AgSnAs (C2)

This crystal was modelled from AuSnAs (C2; itself a constructed crystal) by replacing Au by Ag.

How was it computed?
The geometry is from r2SCAN (VASP, 450 eV cutoff) under symmetry constraints. Values from PBEsol (VASP), the machine-learned potential PET-OMat-S and OFR2 (VASP) follow a separate relaxation.

Computing times, on virtual CPUs of a shared Intel Xeon server
Method | k-points | One run
r2SCAN (VASP) | 8×8×7 | not given
r2SCAN (GPAW) | 8×8×7 | 5.8 min on 8 CPUs
PBEsol (VASP) | 8×8×7 | not given
SCAN (VASP) | 8×8×7 | not given
OFR2 (VASP) | 8×8×7 | not given
HSE06 (VASP) | 5×5×4 | not given
PET-OMat-S | n/a | under 1 s on 1 CPU
One run is the wall time to compute the 6-atom cell from scratch, at fixed geometry with those k-points, plus any analysis of its bands, orbitals and charges, which differs between methods.

OFR2 is an orbital-free form of r2SCAN, made for metals, which takes the density's Laplacian in place of the kinetic energy density. The density of states is a broadened average over interpolated bands, and can be 20% or more from the value at the Fermi level itself.

Where are the atoms?
The crystal is monoclinic (C2). Its primitive cell in extended XYZ format, in Å:
6
Lattice="3.7956 -3.3307 -0.0727 3.7956 3.3307 -0.0727 -3.0195 0 6.0486" pbc="T T T"
As -0.373 0.946 3.473
As 4.945 0.946 2.431
Sn 5.115 -0.837 0.448
Sn -0.543 -0.837 5.456
Ag 1.03 -0.015 1.548
Ag 3.541 -0.015 4.355

What does the calculation predict?
Property | r2SCAN | PBEsol | PET-OMat-S | OFR2
Formation energy (eV/atom) | 0.097 | 0.091 | 0.088 | 0.090
Volume per atom (Å³) | 25.25 | 23.56 | 26.46 | 24.26
Density of states at E_F (states/eV per atom) | 0.15 | 0.34 | n/a | 0.19

It has no band gap in r2SCAN.

What is known of its stability?
At 0 K, PET-OMat-S finds almost no stiffness against one strain. In r2SCAN it is unstable against its elements.